Relaxed structures from a DFT study of F on C's site next to interstitial F in SiC (P63mc)

They can include metastable forms and reference structures, such as a clean host or a free molecule. Learned potentials proposed many of the starting structures, and made any amorphous part.

A periodic cell (C199F2Si200, charge +2), relaxed in r2SCAN:
401
Lattice="15.3894 0 0 -7.6947 13.3276 0 0 0 20.1543" pbc="T T T"
Si -1.528 2.682 0.007
Si 10.769 2.668 0
Si 4.609 13.31 0.007
F -6.992 12.922 1.31
C 6.177 0.004 1.882
C 9.205 0.01 1.886
C 12.218 0.008 1.9
C 1.498 2.605 1.887
C 4.602 2.663 1.888
C 7.682 2.673 1.888
C 10.748 2.68 1.892
C 13.797 2.742 1.9
C -0.005 5.334 1.892
C 3.072 5.322 1.886
C 6.148 5.336 1.888
C 9.221 5.339 1.888
C 12.289 5.351 1.886
C -1.535 7.992 1.889
C 1.541 7.996 1.889
C 4.622 8.006 1.886
C 7.69 8.011 1.888
C 10.78 7.976 1.882
C -6.108 10.591 1.873
C -3.06 10.652 1.886
C 0.006 10.661 1.889
C 3.073 10.665 1.892
C 6.188 10.729 1.887
C -4.532 13.321 1.873
F 14.644 0.43 2.455
Si 3.082 1.764 2.536
Si 6.152 1.78 2.521
Si 9.212 1.786 2.525
Si 12.261 1.806 2.542
Si 4.615 4.442 2.522
Si 7.685 4.448 2.521
Si -1.576 4.508 2.53
Si 1.533 4.456 2.528
Si 10.754 4.457 2.525
Si -3.078 7.111 2.523
Si 0.003 7.114 2.524
Si 3.074 7.11 2.524
Si 6.156 7.11 2.522
Si 9.229 7.11 2.521
Si -4.574 9.722 2.521
Si -1.525 9.765 2.521
Si 1.535 9.768 2.524
Si 4.602 9.772 2.528
Si 7.708 9.777 2.536
Si -5.885 12.283 2.512
Si -3.012 12.428 2.521
Si -0.003 12.438 2.523
Si 3.003 12.438 2.53
Si -0.087 2.056 2.665
Si 5.87 12.375 2.665
C -6.18 12.453 4.343
C 3.069 1.784 4.421
C 6.149 1.779 4.415
C 9.224 1.781 4.419
C 12.303 1.782 4.432
C 1.535 4.449 4.419
C 4.612 4.445 4.415
C 7.688 4.446 4.416
C 10.765 4.449 4.419
C -1.553 4.461 4.424
C -3.083 7.115 4.417
C -0.002 7.112 4.417
C 3.075 7.11 4.416
C 6.152 7.111 4.415
C 9.229 7.113 4.415
C -4.618 9.775 4.412
C -1.54 9.774 4.415
C 1.535 9.774 4.417
C 4.609 9.774 4.419
C 7.684 9.778 4.421
C -3.08 12.439 4.412
C -0.009 12.44 4.417
C 3.055 12.442 4.424
C -0.007 1.832 4.477
C 6.105 12.418 4.477
Si 3.082 0.013 5.034
Si 6.154 0.004 5.046
Si 15.368 0.013 5.033
Si 4.618 2.672 5.045
Si 7.687 2.671 5.044
Si 3.079 5.338 5.045
Si 6.152 5.333 5.043
Si 9.225 5.335 5.044
Si -1.542 8 5.044
Si 1.536 7.999 5.045
Si 4.612 7.992 5.045
Si 7.69 7.992 5.045
Si 10.768 7.997 5.046
Si -3.075 10.661 5.044
Si -0.004 10.663 5.044
Si 9.225 10.652 5.034
Si 9.214 0.006 5.051
Si 12.266 0.012 5.085
Si 1.553 2.692 5.081
Si 10.755 2.676 5.052
Si 13.817 2.699 5.085
Si -0.007 5.343 5.05
Si 12.297 5.345 5.051
Si 6.14 10.637 5.081
Si 3.064 10.662 5.05
C 3.067 -0.001 6.915
C 6.15 0.002 6.929
C 9.225 0.004 6.935
C 15.384 0.003 6.912
C 1.54 2.674 6.948
C 4.612 2.668 6.929
C 7.688 2.669 6.93
C 10.764 2.671 6.936
C -0.004 5.335 6.933
C 3.074 5.334 6.93
C 6.151 5.334 6.929
C 9.228 5.335 6.93
C 12.304 5.337 6.935
C -1.542 7.999 6.929
C 1.536 7.998 6.93
C 4.613 7.999 6.93
C 7.69 8 6.929
C 10.768 8 6.929
C -6.16 10.672 6.915
C -3.081 10.664 6.927
C -0.003 10.664 6.929
C 3.073 10.664 6.933
C 6.149 10.657 6.948
C 12.296 0.006 6.951
C 13.838 2.676 6.951
Si 1.536 0.892 7.561
Si 4.613 0.891 7.557
Si 7.687 0.893 7.565
Si 10.757 0.896 7.576
Si 13.841 0.894 7.567
Si -0.004 3.563 7.574
Si 3.081 3.561 7.572
Si 6.152 3.557 7.563
Si 9.225 3.559 7.565
Si 12.297 3.564 7.576
Si -1.545 6.224 7.565
Si 1.536 6.223 7.565
Si 4.614 6.221 7.563
Si 7.69 6.221 7.563
Si 10.765 6.224 7.565
Si -3.08 8.886 7.561
Si -0.003 8.887 7.563
Si 3.073 8.886 7.565
Si 6.151 8.879 7.572
Si 9.23 8.887 7.557
Si 4.607 11.55 7.574
Si -4.618 11.551 7.557
Si -1.541 11.552 7.561
Si 1.532 11.553 7.565
Si 7.69 11.551 7.561
C 4.612 0.889 9.45
C 9.231 8.889 9.45
C -4.619 11.552 9.448
C 1.536 0.889 9.451
C 7.691 0.891 9.456
C 10.767 0.892 9.463
C 13.849 0.889 9.456
C -0.003 3.557 9.461
C 3.078 3.557 9.459
C 6.153 3.556 9.455
C 9.23 3.556 9.458
C 12.306 3.557 9.463
C -1.542 6.221 9.457
C 1.537 6.221 9.457
C 4.615 6.221 9.455
C 7.692 6.221 9.455
C 10.769 6.221 9.456
C -3.08 8.886 9.453
C -0.002 8.886 9.455
C 3.076 8.886 9.457
C 6.153 8.884 9.459
C -1.54 11.552 9.453
C 1.536 11.553 9.457
C 4.613 11.552 9.461
C 7.693 11.554 9.451
Si -0.002 0.001 10.078
Si 3.076 0 10.074
Si 6.154 0.001 10.076
Si 9.229 0.001 10.083
Si 12.307 0.002 10.082
Si 1.538 2.668 10.078
Si 4.616 2.667 10.078
Si 7.692 2.667 10.08
Si 10.767 2.669 10.086
Si 13.847 2.668 10.082
Si -3.081 5.334 10.083
Si -0.003 5.335 10.081
Si 3.077 5.334 10.08
Si 6.154 5.332 10.079
Si 9.231 5.333 10.08
Si -4.619 7.998 10.076
Si -1.54 7.998 10.079
Si 1.537 7.998 10.08
Si 4.614 7.996 10.08
Si 7.694 7.996 10.078
Si -6.156 10.664 10.074
Si -3.078 10.662 10.074
Si -0.002 10.663 10.079
Si 3.073 10.663 10.081
Si 6.153 10.662 10.078
C 0 0 11.965
C 3.079 -0.001 11.962
C 6.157 0 11.963
C 9.234 0 11.97
C 12.312 0.001 11.969
C -1.54 2.665 11.969
C 1.539 2.665 11.965
C 4.618 2.665 11.965
C 7.695 2.666 11.968
C 10.772 2.666 11.972
C -3.078 5.331 11.97
C -0.001 5.332 11.968
C 3.079 5.332 11.966
C 6.156 5.331 11.966
C 9.233 5.331 11.968
C -4.617 7.995 11.963
C -1.539 7.996 11.966
C 1.539 7.997 11.968
C 4.616 7.996 11.966
C 7.696 7.995 11.965
C -6.155 10.662 11.962
C -3.076 10.661 11.96
C 0 10.662 11.966
C 3.077 10.663 11.968
C 6.156 10.662 11.965
Si 0 1.777 12.592
Si 3.08 1.777 12.59
Si 6.157 1.777 12.594
Si 9.233 1.777 12.598
Si 12.311 1.778 12.598
Si -1.539 4.442 12.597
Si 1.54 4.445 12.592
Si 4.618 4.443 12.594
Si 7.695 4.443 12.596
Si 10.772 4.443 12.598
Si -3.077 7.108 12.595
Si 0 7.109 12.596
Si 3.078 7.108 12.596
Si 6.156 7.107 12.594
Si 9.235 7.107 12.594
Si -4.613 9.771 12.588
Si -1.537 9.773 12.593
Si 1.539 9.773 12.596
Si 4.615 9.772 12.592
Si 7.696 9.771 12.59
Si -6.154 12.438 12.588
Si -3.074 12.437 12.588
Si 0.001 12.438 12.595
Si 3.078 12.439 12.597
Si 6.156 12.439 12.592
C 0.003 1.775 14.491
C 3.082 1.776 14.485
C 6.159 1.776 14.491
C 9.236 1.776 14.494
C 12.314 1.776 14.496
C -1.536 4.439 14.495
C 1.541 4.446 14.486
C 4.619 4.442 14.49
C 7.696 4.442 14.492
C 10.774 4.441 14.494
C -3.073 7.104 14.491
C 0.003 7.107 14.492
C 3.08 7.107 14.493
C 6.157 7.107 14.49
C 9.236 7.106 14.491
C -4.608 9.768 14.482
C -1.534 9.771 14.489
C 1.542 9.772 14.492
C 4.615 9.77 14.486
C 7.698 9.771 14.485
C -6.15 12.436 14.486
C -3.069 12.434 14.482
C 0.006 12.437 14.491
C 3.083 12.439 14.495
C 6.159 12.438 14.491
Si 9.237 -0.001 15.113
Si 12.315 0 15.111
Si -1.537 2.662 15.111
Si 1.545 2.672 15.095
Si 4.621 2.666 15.107
Si 7.696 2.666 15.112
Si 10.773 2.665 15.114
Si -3.076 5.328 15.113
Si 0.003 5.331 15.11
Si 3.081 5.331 15.111
Si 6.158 5.33 15.112
Si 9.235 5.33 15.112
Si -4.611 7.992 15.107
Si -1.535 7.994 15.111
Si 1.541 7.995 15.113
Si 4.618 7.994 15.111
Si 7.696 7.993 15.107
Si -6.145 10.653 15.091
Si -3.071 10.658 15.104
Si 0.004 10.66 15.111
Si 3.08 10.66 15.11
Si 6.153 10.654 15.095
Si -7.69 13.325 15.099
Si -4.603 13.323 15.091
Si -1.532 13.325 15.107
C 12.32 -0.001 17.013
C -1.534 2.659 17.013
C 1.546 2.676 16.983
C 4.621 2.666 17
C 7.697 2.665 17.004
C 10.776 2.664 17.007
C -3.073 5.325 17.005
C 0.004 5.329 17.004
C 3.081 5.331 17.005
C 6.157 5.33 17.004
C 9.235 5.329 17.004
C -4.608 7.988 16.998
C -1.533 7.993 17.003
C 1.542 7.995 17.005
C 4.619 7.994 17.005
C 7.697 7.993 17
C -6.138 10.645 16.98
C -3.068 10.657 16.998
C 0.006 10.659 17.003
C 3.082 10.66 17.004
C 6.15 10.651 16.983
C -7.68 13.319 17.009
C -4.593 13.32 16.98
C -1.527 13.324 16.998
C 1.547 13.326 17.005
Si 1.584 0.905 17.565
Si 4.636 0.889 17.617
Si 7.703 0.889 17.628
Si 10.775 0.89 17.634
Si 13.854 0.887 17.619
Si 0.006 3.556 17.624
Si 3.084 3.556 17.626
Si 6.159 3.555 17.631
Si 9.235 3.554 17.632
Si 12.312 3.551 17.634
Si -1.536 6.217 17.631
Si 1.542 6.219 17.631
Si 4.619 6.218 17.631
Si 7.696 6.216 17.631
Si 10.776 6.212 17.628
Si -3.071 8.879 17.627
Si 0.004 8.883 17.632
Si 3.08 8.883 17.631
Si 6.157 8.878 17.626
Si 9.243 8.868 17.617
Si -4.604 11.543 17.611
Si -1.53 11.548 17.627
Si 1.543 11.549 17.631
Si 4.618 11.545 17.624
Si 7.703 11.504 17.565
C 1.599 0.902 19.454
C 4.642 0.89 19.516
C 7.705 0.892 19.525
C 10.786 0.889 19.535
C 3.074 3.549 19.533
C 12.318 3.542 19.535
C 0.004 3.552 19.528
C 6.155 3.555 19.53
C 9.234 3.554 19.53
C -1.537 6.215 19.531
C 1.54 6.218 19.531
C 4.616 6.22 19.531
C 7.693 6.22 19.53
C 10.775 6.209 19.525
C -3.072 8.878 19.527
C 0.004 8.883 19.53
C 3.08 8.885 19.531
C 6.159 8.891 19.533
C 9.245 8.863 19.516
C -4.604 11.543 19.518
C -1.53 11.549 19.527
C 4.62 11.549 19.528
C 7.713 11.491 19.454
C 1.544 11.551 19.531
C 13.891 0.865 19.585
Si -7.605 13.276 19.802
Si 9.235 0.001 20.15
Si 1.533 2.662 20.13
Si 4.62 2.665 20.149
Si -3.078 5.33 20.15
Si 3.077 5.331 20.148
Si -4.605 7.981 20.145
Si 4.617 7.997 20.148
Si 7.697 7.994 20.149
Si -6.124 10.621 20.117
Si -3.06 10.652 20.147
Si 6.156 10.669 20.13
Si -4.565 13.32 20.117
Si -1.519 13.326 20.145
Si 7.694 2.668 20.151
Si 0.002 5.336 20.151
Si 6.155 5.332 20.152
Si 9.231 5.331 20.151
Si -1.533 7.993 20.152
Si 1.54 7.996 20.151
Si 0.006 10.659 20.152
Si 3.075 10.658 20.151

A periodic cell (C199F2Si200, charge +1, net moment 1 μB), relaxed in r2SCAN:
401
Lattice="15.3894 0 0 -7.6947 13.3276 0 0 0 20.1543" pbc="T T T"
Si 9.235 0 -0.002
Si -1.531 2.675 0.01
Si 7.694 2.668 -0.002
Si 10.772 2.666 0.002
Si -3.078 5.33 -0.002
Si 0.002 5.335 -0.001
Si 6.155 5.332 -0.001
Si 9.231 5.331 -0.002
Si -1.535 7.994 -0.001
Si 1.54 7.996 -0.001
Si 0.004 10.66 -0.001
Si 3.076 10.658 -0.001
Si 4.613 13.316 0.01
F -7.01 12.932 1.293
C 3.151 0 1.876
C 6.172 0.003 1.885
C 9.207 0.007 1.888
C 12.222 0.006 1.895
C 1.515 2.629 1.884
C 4.606 2.666 1.889
C 7.684 2.672 1.888
C 10.751 2.678 1.891
C 13.8 2.74 1.895
C -0.004 5.337 1.891
C 3.074 5.329 1.888
C 6.15 5.335 1.889
C 9.223 5.337 1.888
C 12.293 5.351 1.888
C -1.537 7.994 1.889
C 1.539 7.996 1.889
C 4.617 8.001 1.888
C 7.689 8.005 1.889
C 10.778 7.98 1.885
C -6.119 10.598 1.876
C -3.064 10.654 1.887
C 0.004 10.662 1.889
C 3.071 10.662 1.891
C 6.175 10.701 1.884
F 14.64 0.433 2.475
Si 3.079 1.77 2.526
Si 6.152 1.78 2.52
Si 9.216 1.783 2.523
Si 12.272 1.8 2.529
Si 1.533 4.45 2.525
Si 4.614 4.445 2.521
Si 7.687 4.447 2.519
Si -1.566 4.496 2.528
Si 10.759 4.455 2.523
Si -3.08 7.111 2.521
Si 0.003 7.114 2.521
Si 3.076 7.109 2.521
Si 6.153 7.109 2.521
Si 9.229 7.11 2.52
Si -4.585 9.736 2.521
Si -1.528 9.767 2.519
Si 1.536 9.768 2.521
Si 4.607 9.775 2.525
Si 7.701 9.777 2.526
Si -5.891 12.286 2.538
Si -3.029 12.43 2.521
Si -0.004 12.439 2.521
Si 3.018 12.435 2.528
Si -0.067 2.068 2.66
Si 5.87 12.352 2.66
C 3.071 1.783 4.419
C 6.151 1.779 4.416
C 9.227 1.78 4.418
C 12.308 1.779 4.426
C 1.539 4.45 4.419
C 4.614 4.445 4.416
C 7.69 4.445 4.415
C 10.767 4.447 4.418
C -1.551 4.459 4.424
C -3.082 7.115 4.417
C -0.002 7.111 4.416
C 3.075 7.11 4.416
C 6.152 7.11 4.416
C 9.23 7.111 4.416
C -4.618 9.774 4.415
C -1.54 9.775 4.415
C 1.535 9.774 4.416
C 4.611 9.77 4.419
C 7.686 9.777 4.419
C -6.171 12.448 4.37
C -3.079 12.44 4.415
C -0.008 12.44 4.417
C 3.057 12.441 4.424
C 0 1.831 4.48
C 6.109 12.412 4.48
Si 3.083 0.011 5.038
Si 6.154 0.003 5.044
Si 9.218 0.004 5.048
Si 15.37 0.011 5.035
Si 4.617 2.671 5.041
Si 7.689 2.67 5.041
Si 10.762 2.672 5.046
Si -0.004 5.34 5.046
Si 3.079 5.337 5.042
Si 6.153 5.333 5.04
Si 9.227 5.334 5.041
Si 12.3 5.342 5.048
Si -1.541 7.999 5.041
Si 1.536 7.998 5.042
Si 4.612 7.992 5.042
Si 7.69 7.994 5.041
Si 10.769 7.996 5.044
Si -3.077 10.662 5.042
Si -0.003 10.663 5.041
Si 3.068 10.662 5.046
Si 9.226 10.652 5.038
Si 12.274 0.007 5.078
Si 1.553 2.691 5.077
Si 13.825 2.695 5.078
Si 6.141 10.638 5.077
C 3.07 0.001 6.922
C 6.152 0.002 6.93
C 9.226 0.003 6.934
C 15.386 0.002 6.92
C 1.543 2.674 6.949
C 4.613 2.668 6.929
C 7.69 2.668 6.929
C 10.766 2.669 6.933
C -0.003 5.334 6.932
C 3.076 5.334 6.931
C 6.152 5.333 6.929
C 9.229 5.334 6.929
C 12.305 5.336 6.934
C -1.542 7.998 6.929
C 1.536 7.998 6.93
C 4.614 7.997 6.931
C 7.691 7.998 6.929
C 10.769 7.999 6.93
C -6.16 10.668 6.922
C -3.08 10.664 6.927
C -0.003 10.663 6.929
C 3.074 10.663 6.932
C 6.15 10.655 6.949
C 12.298 0.005 6.95
C 13.839 2.675 6.95
Si 1.537 0.892 7.562
Si 4.614 0.891 7.558
Si 7.689 0.892 7.564
Si 10.76 0.895 7.573
Si 13.843 0.893 7.567
Si -0.003 3.562 7.571
Si 3.081 3.56 7.57
Si 6.153 3.557 7.561
Si 9.227 3.558 7.563
Si 12.3 3.562 7.573
Si -1.543 6.223 7.563
Si 1.537 6.223 7.563
Si 4.614 6.221 7.562
Si 7.691 6.22 7.561
Si 10.767 6.223 7.564
Si -3.08 8.886 7.56
Si -0.002 8.887 7.561
Si 3.074 8.885 7.563
Si 6.152 8.879 7.57
Si 9.23 8.886 7.558
Si 4.609 11.55 7.571
Si -4.618 11.551 7.557
Si -1.541 11.552 7.56
Si 1.534 11.553 7.563
Si 7.691 11.551 7.562
C -4.618 11.552 9.45
C 1.537 0.889 9.453
C 4.614 0.89 9.452
C 7.692 0.891 9.456
C 10.767 0.892 9.462
C 13.849 0.889 9.457
C -0.002 3.557 9.46
C 3.079 3.557 9.46
C 6.154 3.555 9.455
C 9.231 3.556 9.457
C 12.306 3.557 9.462
C -1.541 6.221 9.456
C 1.537 6.221 9.456
C 4.616 6.22 9.455
C 7.693 6.22 9.455
C 10.769 6.221 9.456
C -3.079 8.886 9.453
C -0.001 8.886 9.455
C 3.076 8.886 9.456
C 6.154 8.883 9.46
C 9.231 8.887 9.452
C -1.54 11.552 9.453
C 1.537 11.552 9.456
C 4.614 11.551 9.46
C 7.693 11.552 9.453
Si -0.001 0.001 10.078
Si 3.077 0 10.075
Si 6.154 0.001 10.076
Si 9.23 0.001 10.081
Si 12.308 0.002 10.081
Si 1.539 2.667 10.078
Si 4.617 2.667 10.078
Si 7.693 2.667 10.079
Si 10.768 2.668 10.084
Si 13.847 2.668 10.081
Si -3.081 5.334 10.081
Si -0.002 5.334 10.08
Si 3.078 5.334 10.08
Si 6.154 5.332 10.078
Si 9.231 5.332 10.079
Si -4.618 7.997 10.076
Si -1.54 7.998 10.078
Si 1.537 7.998 10.079
Si 4.614 7.996 10.08
Si 7.694 7.996 10.078
Si -6.156 10.663 10.075
Si -3.078 10.662 10.074
Si -0.002 10.663 10.078
Si 3.074 10.662 10.08
Si 6.154 10.661 10.078
C 0 0 11.965
C 3.079 0 11.962
C 6.157 0 11.964
C 9.233 0 11.969
C 12.311 0.001 11.968
C -1.54 2.666 11.968
C 1.539 2.666 11.965
C 4.618 2.666 11.965
C 7.695 2.666 11.967
C 10.772 2.666 11.971
C -3.078 5.331 11.969
C -0.001 5.332 11.967
C 3.079 5.332 11.966
C 6.156 5.331 11.966
C 9.233 5.331 11.967
C -4.616 7.995 11.964
C -1.539 7.997 11.966
C 1.539 7.997 11.967
C 4.616 7.995 11.966
C 7.695 7.995 11.965
C -6.155 10.661 11.962
C -3.076 10.661 11.961
C 0 10.662 11.966
C 3.077 10.663 11.967
C 6.156 10.662 11.965
Si 0 1.778 12.592
Si 3.08 1.777 12.591
Si 6.157 1.777 12.595
Si 9.233 1.777 12.599
Si 12.311 1.777 12.598
Si -1.539 4.443 12.597
Si 1.539 4.445 12.592
Si 4.617 4.443 12.595
Si 7.695 4.443 12.597
Si 10.772 4.443 12.599
Si -3.077 7.108 12.596
Si 0 7.109 12.597
Si 3.078 7.108 12.597
Si 6.156 7.107 12.595
Si 9.234 7.107 12.595
Si -4.614 9.772 12.589
Si -1.538 9.773 12.594
Si 1.538 9.773 12.597
Si 4.615 9.772 12.592
Si 7.696 9.772 12.591
Si -6.154 12.438 12.589
Si -3.074 12.437 12.589
Si 0.001 12.438 12.596
Si 3.078 12.439 12.597
Si 6.155 12.439 12.592
C 0.002 1.777 14.488
C 3.081 1.777 14.485
C 6.158 1.776 14.491
C 9.235 1.776 14.494
C 12.313 1.776 14.494
C -1.537 4.44 14.494
C 1.541 4.447 14.485
C 4.618 4.443 14.491
C 7.696 4.442 14.492
C 10.774 4.442 14.494
C -3.074 7.105 14.491
C 0.002 7.107 14.492
C 3.079 7.108 14.492
C 6.157 7.107 14.491
C 9.236 7.107 14.491
C -4.609 9.769 14.482
C -1.535 9.771 14.49
C 1.541 9.773 14.492
C 4.614 9.77 14.485
C 7.697 9.771 14.485
C -6.151 12.436 14.484
C -3.07 12.435 14.482
C 0.004 12.437 14.491
C 3.081 12.439 14.494
C 6.157 12.437 14.488
Si 9.236 0 15.114
Si 12.315 -0.001 15.112
Si -1.537 2.663 15.112
Si 1.543 2.672 15.097
Si 4.62 2.666 15.109
Si 7.696 2.666 15.114
Si 10.773 2.665 15.115
Si -3.076 5.329 15.114
Si 0.002 5.331 15.112
Si 3.08 5.331 15.112
Si 6.157 5.33 15.113
Si 9.234 5.33 15.114
Si -4.612 7.993 15.109
Si -1.536 7.995 15.113
Si 1.541 7.996 15.114
Si 4.618 7.995 15.112
Si 7.696 7.994 15.109
Si -6.147 10.655 15.094
Si -3.072 10.659 15.107
Si 0.003 10.661 15.113
Si 3.079 10.66 15.112
Si 6.152 10.655 15.097
Si -7.691 13.326 15.097
Si -4.606 13.324 15.094
Si -1.533 13.326 15.109
C 9.24 -0.001 17.004
C -1.534 2.661 17.009
C 1.544 2.677 16.982
C 4.62 2.666 17.001
C 7.697 2.665 17.004
C 10.775 2.664 17.006
C -3.074 5.326 17.004
C 0.003 5.329 17.003
C 3.08 5.331 17.003
C 6.157 5.33 17.004
C 9.235 5.329 17.004
C -4.61 7.99 16.999
C -1.535 7.994 17.004
C 1.541 7.995 17.005
C 4.618 7.995 17.003
C 7.696 7.994 17.001
C -6.141 10.648 16.98
C -3.071 10.658 16.999
C 0.004 10.66 17.004
C 3.081 10.661 17.003
C 6.149 10.652 16.982
C -7.683 13.321 16.997
C -4.597 13.322 16.98
C -1.53 13.325 16.999
C 4.623 13.326 17.009
Si 1.576 0.904 17.57
Si 4.632 0.889 17.621
Si 7.701 0.889 17.631
Si 10.775 0.889 17.635
Si 13.853 0.887 17.621
Si 0.005 3.555 17.628
Si 3.083 3.557 17.629
Si 6.158 3.555 17.633
Si 9.235 3.553 17.634
Si 12.312 3.552 17.635
Si -1.537 6.218 17.633
Si 1.541 6.219 17.633
Si 4.618 6.219 17.634
Si 7.696 6.217 17.633
Si 10.775 6.214 17.631
Si -3.073 8.881 17.63
Si 0.003 8.883 17.634
Si 3.079 8.883 17.633
Si 6.156 8.88 17.629
Si 9.241 8.872 17.621
Si -4.608 11.546 17.618
Si -1.533 11.549 17.63
Si 1.542 11.55 17.633
Si 4.618 11.546 17.628
Si 7.7 11.511 17.57
C 1.591 0.905 19.451
C 4.638 0.891 19.518
C 7.703 0.891 19.526
C 10.783 0.888 19.532
C 12.317 3.545 19.532
C 0.003 3.552 19.529
C 3.076 3.552 19.532
C 6.155 3.555 19.53
C 9.234 3.554 19.531
C -1.538 6.216 19.53
C 1.54 6.219 19.53
C 4.616 6.22 19.531
C 7.693 6.22 19.53
C 10.775 6.211 19.526
C -3.074 8.881 19.528
C 0.002 8.884 19.531
C 3.079 8.885 19.53
C 6.156 8.888 19.532
C 9.242 8.866 19.518
C -4.61 11.547 19.522
C -1.533 11.55 19.528
C 4.62 11.549 19.529
C 7.707 11.497 19.451
C 1.543 11.551 19.53
C 13.885 0.868 19.57
Si -7.614 13.281 19.828
Si 3.118 0.001 20.125
Si 6.171 -0.001 20.148
Si 1.537 2.661 20.136
Si -4.608 7.984 20.148
Si -6.137 10.627 20.125
Si -3.067 10.656 20.149
Si 6.159 10.666 20.136
Si 4.617 2.666 20.152
Si 3.077 5.332 20.152
Si 4.616 7.997 20.152
Si 7.695 7.996 20.152
